Relaxed structures from a DFT study of interstitial H in amorphous In-Ga-Zn oxide (In:Ga:Zn = 2:1:2)

They can include metastable forms and reference structures, such as a clean host or a free molecule. Learned potentials proposed many of the starting structures, and made any amorphous part.

A periodic cell (Ga14HIn28O91Zn28, charge +1), relaxed in HSE06:
162
Lattice="12.7228 0 0 0 12.7228 0 0 0 12.7228" pbc="T T T"
Zn 8.857 0.86 0.15
Zn 5.941 5.686 0.055
O 4.888 9.042 0.21
Zn 0.862 6.78 0.26
Ga 4.641 10.954 0.263
O 5.356 0.888 0.441
In 8.171 3.747 0.42
Ga 1.868 12.555 0.378
O 12.575 2.597 0.466
O 3.38 3.714 0.587
In 8.545 7.014 0.587
O 7.724 9.138 0.562
Ga 1.673 2.787 0.707
Zn 1.275 9.695 0.743
O 2.896 11.066 0.722
O 7.986 12.041 0.945
Ga 11.392 12.221 1.03
O 12.394 8.137 1.123
O 6.271 4.147 1.219
O 9.339 5.173 1.238
O 10.518 10.543 1.226
Ga 8.666 10.474 1.443
O 0.428 11.928 1.392
O 2.336 1.226 1.457
In 4.913 2.636 1.496
O 6.546 6.827 1.538
O 2.451 6.866 1.56
O 7.936 1.983 1.66
O 10.561 0.819 1.98
Zn 3.013 5.087 1.988
O 5.4 11.016 1.998
In 6.482 0.192 2.116
In 5.933 8.809 2.054
Zn 11.762 2.481 2.162
O 1.48 3.894 2.337
O 9.611 7.63 2.396
Ga 11.452 7.849 2.655
O 1.717 9.547 2.723
Zn 3.526 10.739 2.922
Zn 1.183 0.123 3.007
Ga 2.591 7.949 3.043
In 9.822 5.387 3.193
O 5.175 1.608 3.298
In 9.173 1.689 3.293
O 8.662 10.306 3.293
O 10.519 3.405 3.377
O 4.301 5.028 3.394
In 6.235 5.819 3.412
O 4.217 8.781 3.383
O 11.709 6.23 3.456
O 0.211 1.728 3.698
O 6.78 8.014 3.827
Zn 10.574 10.808 3.79
O 7.569 0.395 3.976
Ga 1.328 3.189 3.986
Zn 8.657 8.351 3.954
O 11.646 9.114 3.985
O 12.199 11.85 3.971
O 2.749 12.14 3.988
O 8.007 5.085 4.176
Zn 0.638 10.293 4.153
Zn 3.612 1.107 4.518
O 2.079 7.101 4.638
Zn 0.227 6.142 4.905
Zn 6.317 1.626 5.036
In 7.825 11.331 5.049
Zn 3.471 5.612 5.06
O 10.076 1.493 5.167
O 2.535 2.589 5.213
O 0.352 4.24 5.186
O 5.891 10.626 5.152
In 11.972 0.709 5.293
Zn 11.202 3.462 5.287
In 5.501 8.514 5.393
O 5.294 6.339 5.479
O 9.367 7.623 5.568
O 9.762 10.672 5.629
Zn 8.3 4.516 6.018
In 11.043 8.737 5.992
O 4.896 0.736 6.062
O 0.887 10.07 6.059
O 7.431 2.725 6.219
O 12.582 7.351 6.406
In 1.866 8.323 6.445
In 4.351 11.341 6.355
O 10.154 4.482 6.504
O 3.827 9.138 6.586
Zn 8.937 1.58 6.717
O 2.68 5.219 6.832
O 12.268 2.292 6.945
O 8.095 12.487 6.859
In 1.41 3.459 6.981
Zn 8.227 7.317 7.044
O 11.816 12.382 7.028
O 6.643 8.499 7.223
In 5.479 5.345 7.287
O 2.88 12.273 7.407
O 7.534 5.554 7.615
In 9.98 11.392 7.617
In 0.985 11.536 7.595
O 5.024 3.434 7.782
In 4.113 1.475 7.922
O 10.677 9.453 7.876
Zn 6.8 2.775 8.136
Zn 12.623 6.716 8.239
O 5.408 11.041 8.214
In 10.878 3.91 8.342
Ga 6.925 12.091 8.274
O 9.843 2.034 8.392
O 0.098 4.785 8.379
O 1.737 7.565 8.45
Ga 11.7 1.163 8.495
O 2.349 2.435 8.544
Ga 2.82 6.041 8.499
O 4.527 6.666 8.525
In 4.873 8.744 8.591
O 6.229 0.966 8.851
Zn 7.649 9.149 8.907
O 8.902 7.595 9.025
O 8.238 10.976 8.979
O 0.607 0.41 9.079
O 0.414 10.352 9.155
O 10.713 12.411 9.354
Ga 10.391 8.66 9.482
O 7.59 3.591 9.685
O 3.373 9.654 9.723
Zn 4.052 11.412 9.743
In 8.171 5.625 9.764
O 11.859 7.563 9.845
O 10.214 5.131 9.923
O 3.81 0.602 9.968
O 11.916 2.616 9.954
O 2.444 5.098 9.975
Ga 2.01 1.249 10.078
O 6.314 8.565 10.105
Zn 8.811 2.138 10.156
In 1.456 8.969 10.184
In 0.666 4.091 10.348
H 6.217 3.331 10.539
Zn 9.255 11.773 10.572
In 12.403 11.751 10.584
O 10.127 9.962 10.781
O 7.997 0.509 11.007
Ga 11.176 6.227 11.036
In 5.83 0.776 11.082
O 5.462 2.94 11.067
In 3.75 4.117 11.227
O 1.99 2.752 11.345
O 1.424 0.015 11.396
O 5.447 11.354 11.401
Zn 6.461 9.445 11.705
Zn 11.374 2.056 11.787
O 12.688 5.506 11.774
O 7.686 5.663 11.805
O 4.403 5.986 11.816
O 0.165 10.132 11.87
O 11.041 0.026 12.015
O 9.469 2.573 11.994
O 10.169 7.393 12.025
O 1.897 8.155 12.006
Zn 3.675 7.617 12.363
In 11.151 9.187 12.438

A periodic cell (Ga14HIn28O91Zn28, charge +1), relaxed in r2SCAN:
162
Lattice="12.7228 0 0 0 12.7228 0 0 0 12.7228" pbc="T T T"
Zn 8.999 0.709 0.106
In 8.112 3.495 0.135
O 4.925 8.806 0.122
Ga 4.761 10.703 0.128
Zn 5.891 5.522 0.169
O 5.349 0.592 0.341
Zn 0.813 6.747 0.304
Ga 2.061 12.579 0.374
O 12.646 2.517 0.503
O 3.346 3.92 0.479
Ga 1.714 2.862 0.619
In 8.507 7.056 0.553
Zn 1.363 9.693 0.73
O 3.017 11.007 0.681
O 7.83 9.035 0.797
O 6.218 3.85 0.916
O 8.088 11.951 0.892
O 9.133 5.091 0.954
Ga 11.545 12.204 1.136
O 2.668 1.369 1.238
In 4.723 2.401 1.159
O 12.434 8.135 1.153
O 10.644 10.531 1.355
Ga 8.754 10.422 1.504
O 0.627 12.057 1.478
O 8.01 1.862 1.562
O 6.493 6.671 1.596
O 2.471 6.832 1.573
O 5.484 10.89 1.881
In 6.546 0.13 2.02
In 6.042 8.739 1.994
Zn 3.08 5.04 2.071
O 10.68 0.681 2.215
Zn 11.833 2.346 2.186
O 1.518 3.885 2.313
O 9.641 7.481 2.412
Ga 11.473 7.788 2.664
O 1.788 9.554 2.723
Zn 3.656 10.72 2.829
In 9.825 5.306 2.909
O 5.166 1.6 3.126
Ga 2.642 7.93 3.068
Zn 1.24 12.686 3.227
In 9.15 1.698 3.284
O 10.556 3.378 3.264
O 11.769 6.116 3.329
O 4.283 8.737 3.342
O 8.731 10.275 3.352
O 4.329 5.088 3.471
In 6.272 5.866 3.553
O 0.318 1.667 3.733
O 6.851 8.012 3.844
Zn 10.62 10.845 3.77
O 7.548 0.387 3.911
Ga 1.331 3.215 3.97
Zn 8.739 8.301 3.977
O 11.64 9.087 3.955
O 2.97 12.117 4.046
O 8.119 5.17 4.12
Zn 0.628 10.154 4.132
O 12.31 11.81 4.08
Zn 3.665 1.286 4.391
O 2.061 7.071 4.62
Zn 6.298 1.744 4.841
Zn 0.144 6.127 4.884
O 5.875 10.696 5.03
In 7.847 11.36 5.028
Zn 3.501 5.601 5.127
O 10.02 1.633 5.213
O 2.609 2.715 5.175
Zn 11.121 3.517 5.212
O 0.312 4.223 5.169
In 11.884 0.757 5.299
In 5.525 8.59 5.337
O 5.34 6.375 5.55
O 9.83 10.833 5.625
O 9.437 7.768 5.655
O 7.351 2.896 5.914
O 4.855 0.912 6.022
Zn 8.335 4.564 5.962
In 11.142 8.888 6.045
O 0.643 9.952 6.08
In 4.236 11.515 6.053
O 12.552 7.307 6.395
In 1.838 8.284 6.416
O 3.764 9.192 6.429
O 10.183 4.599 6.456
Zn 8.689 1.787 6.73
O 8.044 12.606 6.81
O 2.713 5.251 6.865
O 12.236 2.341 6.986
In 1.383 3.505 6.963
Zn 8.298 7.419 7.095
O 11.755 12.453 7.062
O 6.645 8.557 7.216
O 2.757 12.125 7.347
In 5.639 5.462 7.374
In 0.84 11.476 7.586
In 9.89 11.536 7.633
O 7.685 5.607 7.732
In 4.276 1.724 7.91
O 10.629 9.596 7.908
O 5.315 11.204 7.979
O 5.106 3.696 8.244
Zn 12.613 6.74 8.239
Ga 6.838 12.221 8.184
In 10.877 3.949 8.281
O 9.735 2.141 8.361
O 0.114 4.819 8.357
O 1.73 7.583 8.435
In 4.771 8.946 8.389
Ga 11.698 1.207 8.509
O 2.387 2.496 8.486
Ga 2.886 6.109 8.508
O 4.578 6.81 8.563
O 6.247 1.118 8.871
Zn 7.586 9.256 8.949
O 8.145 11.092 8.944
O 0.607 0.42 9.088
O 8.879 7.782 9.097
O 0.28 10.353 9.202
Zn 3.634 11.563 9.166
O 10.654 12.536 9.425
Zn 6.382 3.142 9.536
Ga 10.43 8.791 9.509
O 3.217 9.771 9.531
O 3.775 0.624 9.806
In 8.29 5.789 9.834
O 11.911 7.666 9.85
O 11.906 2.638 9.929
O 10.311 5.263 9.858
Ga 2.016 1.281 10.04
O 2.438 5.236 10.017
O 6.051 9.119 10.06
Zn 8.961 2.059 10.162
In 1.405 8.969 10.188
In 0.673 4.133 10.305
O 7.883 3.784 10.477
Zn 9.147 11.749 10.576
In 12.397 11.796 10.636
H 5.705 10.418 10.707
O 10.162 10.064 10.836
O 7.963 0.518 11
In 5.752 0.659 11.003
Ga 11.249 6.304 11.036
O 5.242 2.752 11.111
In 3.793 4.171 11.118
O 5.369 11.256 11.219
O 1.967 2.788 11.281
Zn 5.844 7.735 11.287
O 1.485 0.041 11.413
O 7.324 6.473 11.569
O 4.562 6.156 11.693
Zn 11.531 2.001 11.772
O 12.697 5.492 11.798
O 0.205 10.184 11.941
O 9.661 2.38 12.008
O 10.217 7.418 12.042
O 1.847 8.13 12.02
O 11.14 0.008 12.14
In 11.185 9.22 12.488
Zn 3.502 7.461 12.642

A periodic cell (Ga14HIn28O91Zn28, charge +1), relaxed in HSE06:
162
Lattice="12.7228 0 0 0 12.7228 0 0 0 12.7228" pbc="T T T"
Zn 8.983 0.715 0.106
O 4.923 8.807 0.134
Ga 4.756 10.694 0.134
In 8.129 3.492 0.162
Zn 5.917 5.535 0.173
O 5.379 0.64 0.333
Zn 0.798 6.766 0.297
Ga 2.055 12.579 0.365
O 12.643 2.544 0.509
O 3.35 3.903 0.499
Ga 1.712 2.853 0.628
In 8.512 7.065 0.556
Zn 1.349 9.706 0.732
O 3.015 11.013 0.673
O 6.21 3.819 0.828
O 7.826 9.033 0.823
O 8.089 11.957 0.913
O 9.108 5.101 0.976
Ga 11.537 12.198 1.117
O 2.666 1.361 1.229
In 4.719 2.402 1.187
O 12.412 8.138 1.155
O 10.632 10.532 1.331
Ga 8.751 10.426 1.515
O 0.618 12.063 1.464
O 8.02 1.873 1.584
O 6.494 6.678 1.61
O 2.465 6.84 1.577
O 5.481 10.902 1.875
In 6.548 0.14 2.013
In 6.036 8.745 1.999
Zn 3.069 5.047 2.082
O 10.678 0.684 2.189
Zn 11.822 2.351 2.191
O 1.529 3.871 2.327
O 9.632 7.477 2.417
Ga 11.458 7.787 2.664
O 1.778 9.555 2.727
Zn 3.651 10.726 2.83
In 9.808 5.307 2.92
O 5.167 1.598 3.126
Ga 2.642 7.942 3.067
Zn 1.228 12.684 3.215
In 9.164 1.676 3.289
O 10.531 3.382 3.268
O 11.742 6.121 3.343
O 4.279 8.751 3.334
O 8.735 10.282 3.359
O 4.338 5.115 3.468
In 6.267 5.9 3.569
O 0.308 1.665 3.738
Zn 10.619 10.838 3.798
O 7.551 0.376 3.899
O 6.831 8.034 3.851
Ga 1.323 3.205 3.979
Zn 8.727 8.299 3.978
O 11.627 9.078 3.965
O 2.961 12.122 4.04
O 8.11 5.218 4.131
Zn 0.615 10.143 4.143
O 12.311 11.808 4.085
Zn 3.664 1.275 4.403
O 2.063 7.087 4.621
Zn 6.303 1.726 4.852
Zn 0.143 6.122 4.883
In 7.847 11.367 5.027
Zn 3.504 5.62 5.132
O 5.881 10.7 5.058
O 10.056 1.603 5.195
O 2.596 2.704 5.176
Zn 11.124 3.504 5.215
O 0.313 4.218 5.173
In 11.912 0.748 5.31
In 5.523 8.604 5.352
O 5.338 6.392 5.556
O 9.81 10.825 5.635
O 9.424 7.78 5.664
O 7.419 2.868 5.859
O 4.848 0.907 6.037
Zn 8.338 4.565 5.96
In 11.137 8.862 6.047
O 0.648 9.933 6.088
In 4.248 11.516 6.07
O 12.553 7.304 6.395
In 1.84 8.279 6.421
O 3.767 9.171 6.44
O 10.181 4.56 6.476
Zn 8.731 1.77 6.718
O 8.052 12.599 6.808
O 2.699 5.248 6.864
O 12.258 2.322 6.984
In 1.391 3.494 6.962
Zn 8.289 7.433 7.109
O 11.765 12.441 7.058
O 6.626 8.551 7.228
O 2.74 12.068 7.33
In 5.644 5.501 7.378
In 0.827 11.456 7.589
In 9.901 11.522 7.628
O 7.678 5.619 7.737
In 4.298 1.74 7.92
O 10.651 9.592 7.901
O 5.323 11.204 7.976
O 5.162 3.686 8.139
Zn 12.618 6.728 8.237
Ga 6.847 12.219 8.179
In 10.888 3.936 8.294
O 9.763 2.128 8.367
O 0.116 4.805 8.367
O 1.732 7.576 8.434
In 4.764 8.937 8.398
Ga 11.707 1.2 8.511
O 2.404 2.485 8.467
Ga 2.878 6.097 8.506
O 4.564 6.805 8.566
O 6.252 1.105 8.875
O 8.154 11.088 8.927
Zn 7.571 9.259 8.971
O 0.614 0.418 9.087
O 8.873 7.788 9.1
Zn 3.63 11.559 9.136
O 0.302 10.357 9.221
O 10.674 12.511 9.411
Zn 6.377 3.162 9.501
Ga 10.427 8.791 9.499
O 3.224 9.765 9.535
O 3.775 0.616 9.788
O 10.308 5.265 9.849
In 8.297 5.79 9.832
O 11.895 7.66 9.838
O 11.918 2.64 9.934
Ga 2.026 1.287 10.03
O 2.451 5.209 10.008
O 6.032 9.123 10.065
Zn 8.949 2.073 10.165
In 1.423 8.969 10.182
In 0.676 4.134 10.311
O 7.879 3.796 10.447
Zn 9.159 11.751 10.553
In 12.417 11.803 10.636
H 5.69 10.448 10.722
O 10.143 10.04 10.834
O 7.966 0.516 11
In 5.748 0.679 10.997
O 5.2 2.756 11.017
Ga 11.244 6.308 11.024
In 3.784 4.179 11.156
O 5.375 11.272 11.242
O 1.963 2.792 11.282
Zn 5.853 7.744 11.302
O 1.49 0.05 11.407
O 7.341 6.488 11.566
O 4.56 6.154 11.714
Zn 11.527 2.009 11.781
O 12.697 5.505 11.777
O 0.188 10.19 11.946
O 9.651 2.392 12.012
O 1.842 8.138 12.01
O 11.149 0.011 12.124
O 10.228 7.41 12.058
In 11.178 9.223 12.477
Zn 3.495 7.466 12.646

A periodic cell (Ga14HIn28O91Zn28, charge +1), relaxed in r2SCAN:
162
Lattice="12.7228 0 0 0 12.7228 0 0 0 12.7228" pbc="T T T"
Zn 5.892 5.759 0.017
O 4.951 9.072 0.154
Zn 8.857 0.905 0.283
Zn 0.977 6.723 0.321
Ga 4.663 10.959 0.268
In 8.139 3.773 0.385
Ga 1.822 12.502 0.356
O 5.283 0.852 0.492
O 12.542 2.518 0.52
O 3.372 3.721 0.578
In 8.57 7.016 0.592
O 7.77 9.141 0.562
Ga 1.655 2.765 0.696
Zn 1.373 9.571 0.695
O 2.893 11.033 0.696
O 7.937 12.026 0.899
O 12.46 8.163 1.131
Ga 11.318 12.282 1.052
O 6.237 4.212 1.186
O 9.362 5.161 1.234
O 10.514 10.574 1.292
O 2.316 1.178 1.431
O 0.36 11.908 1.355
In 4.926 2.667 1.515
O 6.554 6.83 1.518
Ga 8.656 10.494 1.473
O 7.851 2.028 1.73
O 2.307 6.774 1.741
O 10.426 0.844 2.015
Zn 3.018 5.051 2.009
In 5.934 8.788 2.031
O 5.373 10.988 2.024
In 6.469 0.177 2.133
Zn 11.634 2.492 2.179
O 1.479 3.854 2.327
O 9.652 7.649 2.386
Ga 11.495 7.86 2.651
O 1.766 9.56 2.748
H 3.183 0.182 2.774
Zn 0.951 0.173 2.925
Zn 3.535 10.604 2.871
Ga 2.566 7.905 3.117
In 9.861 5.422 3.196
O 5.1 1.595 3.309
O 8.659 10.296 3.317
O 4.313 4.949 3.416
In 6.237 5.809 3.39
O 11.769 6.243 3.448
O 4.215 8.731 3.417
In 9 1.85 3.498
O 10.504 3.433 3.466
O 2.884 12.395 3.563
O 0.158 1.762 3.706
O 6.793 8.036 3.816
Zn 10.557 10.844 3.776
O 7.519 0.305 3.958
Ga 1.273 3.224 3.994
Zn 8.675 8.331 3.951
O 11.639 9.137 3.982
O 12.238 11.847 3.974
Zn 0.595 10.233 4.12
O 8.052 5.294 4.201
Zn 3.657 1.264 4.698
O 2.088 7.086 4.73
Zn 6.311 1.62 4.99
Zn 0.207 6.162 4.955
Zn 3.466 5.557 5.07
O 5.864 10.609 5.149
In 7.82 11.311 5.085
O 10.082 1.407 5.228
O 2.497 2.649 5.238
O 0.332 4.267 5.218
In 11.977 0.708 5.324
Zn 11.196 3.442 5.387
In 5.502 8.497 5.392
O 7.741 2.736 5.487
O 5.28 6.343 5.46
O 9.422 7.678 5.573
O 9.784 10.71 5.646
Zn 8.311 4.547 6
In 11.078 8.816 6.031
O 0.905 10.072 6.018
O 4.976 0.736 6.083
In 4.422 11.317 6.443
O 12.573 7.368 6.459
In 1.87 8.323 6.501
O 10.149 4.502 6.567
Zn 8.815 1.667 6.715
O 3.849 9.133 6.677
O 12.31 2.26 6.921
O 2.731 5.173 6.857
O 8.03 12.511 6.901
In 1.395 3.458 7.029
Zn 8.265 7.345 7.009
O 11.816 12.348 7.044
O 2.821 12.39 7.087
In 5.545 5.309 7.241
O 6.687 8.544 7.229
O 7.577 5.616 7.585
In 9.941 11.46 7.641
In 1.004 11.571 7.551
O 5.189 3.378 7.752
O 10.756 9.546 7.927
In 4.177 1.447 7.96
O 9.865 1.937 8.331
Zn 12.628 6.659 8.264
O 5.386 11.035 8.322
O 0.05 4.74 8.391
Ga 6.919 12.128 8.373
Ga 11.7 1.162 8.473
In 10.728 3.911 8.454
Ga 2.872 6.008 8.514
O 4.593 6.61 8.539
O 1.766 7.521 8.477
O 2.426 2.444 8.578
In 4.948 8.687 8.61
O 6.188 0.982 8.948
Zn 7.71 9.179 8.918
O 0.623 0.431 9.046
O 8.988 7.664 9.007
O 0.598 10.373 9.141
O 8.241 11.012 9.058
Zn 6.39 3.043 9.193
O 10.734 12.414 9.389
O 8.107 3.688 9.515
Ga 10.473 8.713 9.512
In 8.26 5.751 9.788
O 3.738 0.433 9.929
O 11.988 7.646 9.894
Zn 4.074 11.249 9.925
O 11.854 2.609 9.972
O 2.434 5.078 9.981
O 10.324 5.282 9.974
O 3.512 9.393 10.03
Ga 2.015 1.227 10.077
O 6.404 8.531 10.146
Zn 8.896 2.057 10.171
In 1.379 8.864 10.23
In 0.646 4.074 10.362
In 12.41 11.712 10.558
Zn 9.299 11.82 10.667
O 10.208 10.018 10.812
O 5.427 2.893 10.93
O 8.006 0.529 11.048
Ga 11.288 6.305 11.118
In 5.808 0.795 11.15
In 3.788 4.106 11.219
O 1.375 0.009 11.389
O 1.954 2.721 11.365
O 5.505 11.358 11.418
O 4.408 6.056 11.703
Zn 3.883 7.876 11.736
Zn 6.583 9.503 11.711
Zn 11.372 2.024 11.803
O 0.035 5.505 11.838
O 7.68 5.693 11.807
O 0.227 10.087 11.841
O 11.007 0.003 12.011
O 10.201 7.447 12.038
O 9.479 2.555 12.051
O 1.987 8.098 12.055
In 11.181 9.237 12.506

A periodic cell (Ga14HIn28O91Zn28, charge +1), relaxed in HSE06:
162
Lattice="12.7228 0 0 0 12.7228 0 0 0 12.7228" pbc="T T T"
O 4.893 9.028 0.202
Zn 8.857 0.89 0.27
Zn 0.905 6.755 0.322
Ga 4.626 10.927 0.268
Ga 1.8 12.497 0.347
In 8.197 3.752 0.413
O 5.322 0.855 0.494
O 12.546 2.535 0.533
O 3.384 3.653 0.613
In 8.571 7.023 0.591
O 7.728 9.136 0.578
Ga 1.653 2.758 0.729
Zn 1.301 9.627 0.722
O 2.871 11.036 0.71
O 7.948 12.016 0.911
Ga 11.307 12.254 1.034
O 12.437 8.174 1.147
O 6.297 4.167 1.157
O 9.372 5.179 1.228
O 10.498 10.549 1.248
O 0.347 11.883 1.347
O 2.272 1.154 1.447
In 4.985 2.655 1.496
O 6.555 6.824 1.529
Ga 8.652 10.478 1.471
O 2.433 6.828 1.62
O 7.892 2.013 1.737
O 10.444 0.806 2.028
Zn 3.045 5.05 1.987
In 5.943 8.788 2.045
O 5.37 10.982 2.006
In 6.478 0.156 2.128
Zn 11.623 2.459 2.184
O 1.489 3.887 2.335
O 9.634 7.655 2.385
Ga 11.464 7.879 2.659
H 3.148 0.179 2.762
O 1.755 9.542 2.757
Zn 0.935 0.166 2.916
Zn 3.527 10.605 2.869
Ga 2.589 7.901 3.087
In 9.858 5.415 3.184
O 5.122 1.601 3.292
O 8.667 10.302 3.316
O 10.485 3.433 3.445
O 4.329 5.023 3.403
In 6.246 5.849 3.418
O 4.219 8.74 3.401
In 9.006 1.834 3.505
O 11.742 6.264 3.453
O 2.88 12.395 3.559
O 0.161 1.765 3.713
O 6.778 8.044 3.829
Zn 10.56 10.859 3.804
O 7.523 0.294 3.948
Zn 8.664 8.338 3.95
Ga 1.269 3.23 3.99
O 11.625 9.141 4.001
O 12.255 11.846 3.992
O 8.058 5.305 4.188
Zn 0.598 10.221 4.152
Zn 3.67 1.278 4.668
O 2.087 7.086 4.69
Zn 0.203 6.164 4.948
Zn 6.322 1.609 4.991
Zn 3.482 5.582 5.079
In 7.823 11.321 5.088
O 10.124 1.423 5.214
O 2.499 2.657 5.219
O 0.329 4.269 5.212
O 5.881 10.614 5.171
In 12.002 0.705 5.334
Zn 11.195 3.432 5.364
In 5.512 8.505 5.414
O 7.768 2.723 5.461
O 5.295 6.345 5.486
O 9.386 7.678 5.581
O 9.77 10.716 5.648
Zn 8.324 4.542 5.986
In 11.043 8.778 6.025
O 0.998 10.086 6.025
O 4.957 0.749 6.078
O 12.583 7.389 6.442
In 1.893 8.315 6.488
In 4.436 11.313 6.461
O 10.162 4.486 6.561
O 3.864 9.12 6.649
Zn 8.855 1.678 6.707
O 12.332 2.257 6.923
O 2.717 5.184 6.856
O 8.061 12.537 6.885
In 1.405 3.463 7.015
Zn 8.242 7.35 7.035
O 11.847 12.343 7.04
O 6.66 8.53 7.245
O 2.853 12.353 7.165
In 5.555 5.325 7.266
O 7.583 5.597 7.579
In 1.024 11.55 7.579
In 9.97 11.457 7.631
O 5.184 3.397 7.755
O 10.72 9.526 7.895
In 4.181 1.464 7.955
O 9.893 1.967 8.336
Zn 12.642 6.682 8.257
O 5.442 11.069 8.292
Ga 6.952 12.159 8.349
In 10.785 3.913 8.429
O 0.076 4.755 8.391
Ga 11.718 1.166 8.473
Ga 2.868 5.997 8.523
O 4.584 6.605 8.549
O 1.775 7.52 8.466
O 2.419 2.442 8.551
In 4.906 8.681 8.631
Zn 7.679 9.202 8.914
O 6.2 0.988 8.954
O 8.96 7.666 9.018
O 8.264 11.025 9.019
O 0.631 0.426 9.052
O 0.499 10.358 9.136
Zn 6.354 3.043 9.219
O 10.741 12.421 9.372
Ga 10.457 8.712 9.49
O 8.063 3.691 9.552
In 8.281 5.734 9.774
O 3.409 9.582 9.777
Zn 4.09 11.341 9.843
O 3.758 0.512 9.935
O 10.329 5.263 9.945
O 11.952 7.637 9.871
O 11.889 2.621 9.971
O 2.461 5.057 9.992
Ga 2.015 1.243 10.069
O 6.37 8.562 10.124
Zn 8.898 2.077 10.172
In 1.446 8.927 10.195
In 0.659 4.092 10.36
In 12.408 11.727 10.555
Zn 9.296 11.816 10.635
O 10.177 9.999 10.795
O 8.009 0.53 11.048
O 5.41 2.871 10.954
Ga 11.273 6.306 11.085
In 5.818 0.783 11.155
In 3.765 4.041 11.248
O 1.388 0.005 11.376
O 1.941 2.725 11.37
O 5.46 11.348 11.433
Zn 6.498 9.453 11.723
Zn 11.393 2.033 11.803
O 0.019 5.514 11.819
O 7.719 5.728 11.79
O 4.38 5.942 11.837
O 0.202 10.109 11.837
O 11.018 0.009 12.003
O 1.919 8.135 12.032
O 9.496 2.55 12.054
O 10.216 7.435 12.056
Zn 3.713 7.612 12.284
In 11.175 9.23 12.466
Zn 5.972 5.707 12.721

A periodic cell (Ga14HIn28O91Zn28, charge -1), relaxed in r2SCAN:
162
Lattice="12.7228 0 0 0 12.7228 0 0 0 12.7228" pbc="T T T"
Zn 5.85 5.68 0.016
O 4.933 9.139 0.132
Ga 4.726 11.11 0.24
Zn 8.951 0.873 0.312
Zn 1.002 6.783 0.28
O 5.254 0.664 0.429
In 8.052 3.694 0.388
Ga 1.933 12.643 0.396
O 12.533 2.583 0.518
O 3.307 3.858 0.498
In 8.525 6.992 0.58
O 7.758 9.118 0.55
Ga 1.619 2.889 0.663
Zn 1.44 9.662 0.658
O 2.949 11.128 0.698
O 7.975 12.008 0.878
O 6.076 3.985 0.972
O 12.449 8.138 1.109
Ga 11.415 12.279 1.131
O 2.529 1.386 1.333
O 9.218 5.119 1.27
O 10.554 10.572 1.291
In 4.659 2.475 1.38
Ga 8.68 10.468 1.447
O 0.485 12.079 1.42
O 6.487 6.769 1.518
O 2.354 6.837 1.68
O 7.882 1.974 1.753
O 10.427 0.831 2.019
Zn 3.053 5.111 1.992
In 5.906 8.79 1.984
O 5.429 10.995 2.013
In 6.514 0.193 2.123
Zn 11.666 2.434 2.204
O 1.485 3.943 2.315
O 9.641 7.614 2.371
Ga 11.492 7.833 2.632
O 1.754 9.591 2.687
Zn 3.571 10.742 2.884
Zn 1.161 0.059 3.114
Ga 2.568 7.962 3.076
O 5.105 1.564 3.241
In 9.834 5.396 3.195
O 8.669 10.274 3.294
O 10.497 3.421 3.442
O 4.307 5.012 3.415
O 11.752 6.21 3.424
O 4.22 8.759 3.394
In 9.03 1.813 3.526
In 6.218 5.867 3.45
O 0.23 1.731 3.621
O 6.799 8.047 3.785
Zn 10.545 10.816 3.77
Ga 1.301 3.213 3.948
Zn 8.69 8.32 3.948
O 12.165 11.827 3.92
O 7.53 0.286 3.979
O 11.654 9.109 3.951
O 2.792 12.129 3.964
Zn 0.61 10.268 4.099
O 8.027 5.281 4.223
Zn 3.557 1.14 4.482
O 2.062 7.116 4.68
Zn 0.19 6.133 4.934
Zn 6.245 1.589 4.971
Zn 3.438 5.583 5.052
O 5.873 10.614 5.122
In 7.834 11.277 5.077
O 10.209 1.43 5.229
O 2.57 2.672 5.156
O 0.33 4.231 5.186
In 12.133 0.666 5.362
Zn 11.191 3.377 5.372
In 5.489 8.52 5.356
O 7.743 2.659 5.463
O 5.264 6.368 5.464
O 9.459 7.686 5.565
O 9.778 10.673 5.653
H 1.169 0.229 5.944
O 4.836 0.725 6.035
Zn 8.291 4.478 6
In 11.126 8.85 6.021
O 0.735 10.042 6.039
O 12.562 7.334 6.437
In 4.378 11.328 6.358
O 10.139 4.498 6.519
In 1.833 8.352 6.458
O 3.818 9.138 6.605
Zn 8.872 1.617 6.684
O 2.703 5.19 6.825
O 8.05 12.492 6.885
O 12.246 2.369 7.027
In 1.401 3.443 6.98
Zn 8.29 7.312 6.98
O 11.656 12.414 7.133
In 5.542 5.334 7.241
O 6.694 8.501 7.187
In 0.975 11.689 7.479
O 7.581 5.589 7.567
O 5.204 3.384 7.707
In 9.919 11.433 7.682
O 3.028 12.052 7.711
O 10.73 9.518 7.938
In 4.189 1.441 7.955
O 5.462 10.967 8.224
O 9.824 1.958 8.346
Zn 12.609 6.705 8.266
Ga 6.925 12.095 8.336
In 10.796 3.904 8.384
O 0.077 4.793 8.378
O 1.743 7.568 8.447
Ga 11.64 1.162 8.502
O 2.432 2.425 8.515
Ga 2.837 6.049 8.469
O 4.56 6.648 8.491
In 4.941 8.726 8.575
O 6.187 0.96 8.876
Zn 7.683 9.148 8.885
O 8.971 7.641 9
O 0.597 0.487 9.074
O 0.564 10.462 9.114
O 8.238 10.98 9.053
Zn 6.371 3.036 9.172
Ga 10.435 8.708 9.527
O 10.695 12.43 9.488
O 8.055 3.686 9.576
Zn 3.908 11.351 9.604
In 8.264 5.735 9.792
O 2.432 5.102 9.932
O 10.339 5.278 9.926
O 11.97 7.671 9.902
O 3.491 9.466 9.941
O 3.774 0.535 10.019
O 11.826 2.648 9.992
Ga 2.017 1.264 10.082
O 6.387 8.496 10.12
Zn 8.899 2.06 10.177
In 1.392 8.958 10.177
In 0.634 4.109 10.333
In 12.43 11.781 10.589
Zn 9.252 11.794 10.691
O 10.139 9.984 10.847
O 5.375 2.862 10.876
O 7.992 0.528 11.029
In 5.793 0.749 11.079
Ga 11.279 6.301 11.098
In 3.797 4.151 11.162
O 1.936 2.771 11.317
O 5.532 11.325 11.326
O 1.403 0.062 11.428
O 4.436 6.104 11.63
Zn 3.899 7.917 11.733
Zn 6.53 9.544 11.655
Zn 11.371 2.039 11.813
O 0.048 5.537 11.818
O 7.651 5.696 11.798
O 0.219 10.138 11.861
O 1.995 8.169 12.002
O 11.06 0.028 12.097
O 9.469 2.546 12.063
O 10.194 7.414 12.051
In 11.191 9.222 12.497
